Relaxed structures: Fm-3m LiBr(100) on Pbcn Rh2O3(100)

2 cells of LiBr(100) on 1 of Rh2O3(100), with [010] along [010]; the film is strained by −1.1% and −4.9% in the plane and +2.4% along its normal. The learned potential PET-MAD placed the film on the substrate, for up to three pairs of terminations. DFT then relaxed up to 6 Å on each side of the interface, with the rest of the substrate held and the rest of the film rigid, and the same atoms of each slab alone.

The interface (14 Br, 14 Li, 42 O and 28 Rh atoms), relaxed in r2SCAN+rVV10:
98
Lattice="5.1769 0 0 0 5.3801 0 0 0 56" pbc="T T F"
O 0.542 2.039 6.598
O 4.633 4.729 6.594
Rh 1.216 0.198 6.931
Rh 3.956 2.888 6.93
O 2.855 1.347 7.597
O 2.316 4.039 7.599
Rh 1.309 2.517 8.418
Rh 3.863 5.207 8.416
O 0.551 0.578 8.773
O 4.617 3.267 8.774
O 3.131 0.615 10.198
O 2.042 3.305 10.199
Rh 3.873 2.517 10.528
Rh 1.302 5.207 10.528
O 0.26 1.342 11.298
O 4.917 4.032 11.3
Rh 3.881 0.164 12.072
Rh 1.295 2.854 12.072
O 3.137 2.079 12.395
O 2.039 4.769 12.395
O 0.549 2.079 13.824
O 4.628 4.769 13.824
Rh 1.293 0.164 14.147
Rh 3.884 2.854 14.147
O 2.85 1.345 14.921
O 2.327 4.035 14.921
Rh 1.293 2.526 15.694
Rh 3.884 5.216 15.694
O 0.549 0.611 16.017
O 4.628 3.301 16.017
O 3.137 0.611 17.446
O 2.039 3.301 17.446
Rh 3.881 2.526 17.769
Rh 1.295 5.216 17.769
O 0.262 1.345 18.543
O 4.915 4.035 18.543
Rh 3.881 0.164 19.316
Rh 1.295 2.854 19.316
O 3.137 2.079 19.639
O 2.039 4.769 19.639
O 0.549 2.079 21.068
O 4.628 4.769 21.068
Rh 1.293 0.164 21.391
Rh 3.884 2.854 21.391
O 2.85 1.345 22.164
O 2.327 4.035 22.164
Rh 1.293 2.526 22.938
Rh 3.884 5.216 22.938
O 0.549 0.611 23.261
O 4.628 3.301 23.261
O 3.137 0.611 24.689
O 2.039 3.301 24.689
Rh 3.881 2.526 25.013
Rh 1.295 5.216 25.013
O 0.262 1.348 25.783
O 4.915 4.038 25.783
Rh 3.878 0.167 26.551
Rh 1.299 2.857 26.551
O 3.129 2.075 26.884
O 2.049 4.764 26.884
O 0.565 2.093 28.291
O 4.613 4.782 28.291
Rh 1.31 0.154 28.644
Rh 3.868 2.844 28.644
O 2.857 1.327 29.461
O 2.321 4.017 29.461
Rh 1.237 2.476 30.167
Rh 3.941 5.166 30.167
O 0.556 0.615 30.473
O 4.622 3.305 30.473
Li 1.148 0.11 32.205
Li 4.032 2.8 32.206
Br 3.707 0.204 32.661
Br 1.474 2.894 32.66
Br 1.277 0.107 35.497
Br 3.902 2.797 35.497
Li 3.867 0.098 35.644
Li 1.312 2.787 35.644
Li 1.295 0.109 38.307
Br 3.884 0.109 38.307
Br 1.295 2.799 38.307
Li 3.884 2.799 38.307
Br 1.295 0.109 41.093
Li 3.884 0.109 41.093
Li 1.295 2.799 41.093
Br 3.884 2.799 41.093
Li 1.295 0.109 43.88
Br 3.884 0.109 43.88
Br 1.295 2.799 43.88
Li 3.884 2.799 43.88
Br 1.3 0.108 46.612
Br 3.888 2.798 46.612
Li 3.888 0.114 46.728
Li 1.299 2.804 46.728
Li 1.294 0.111 49.198
Li 3.882 2.801 49.198
Br 3.883 0.106 49.459
Br 1.295 2.796 49.459

The strained slab of Fm-3m LiBr(100) alone (14 Br and 14 Li atoms), relaxed in r2SCAN+rVV10:
28
Lattice="5.1769 0 0 0 5.3801 0 0 0 30.24" pbc="T T F"
Br 3.882 0.119 6.746
Br 1.295 2.81 6.745
Li 1.294 0.123 7.013
Li 3.878 2.813 7.013
Li 3.886 0.121 9.48
Li 1.294 2.811 9.475
Br 1.301 0.118 9.599
Br 3.881 2.808 9.599
Li 1.295 0.119 12.343
Br 3.883 0.119 12.343
Br 1.295 2.809 12.343
Li 3.883 2.809 12.343
Br 1.295 0.119 15.13
Li 3.883 0.119 15.13
Li 1.295 2.809 15.13
Br 3.883 2.809 15.13
Li 1.295 0.119 17.916
Br 3.883 0.119 17.916
Br 1.295 2.809 17.916
Li 3.883 2.809 17.916
Br 1.299 0.118 20.648
Br 3.888 2.808 20.648
Li 3.887 0.124 20.765
Li 1.299 2.814 20.765
Li 1.294 0.121 23.234
Li 3.882 2.811 23.234
Br 3.883 0.117 23.495
Br 1.294 2.807 23.495
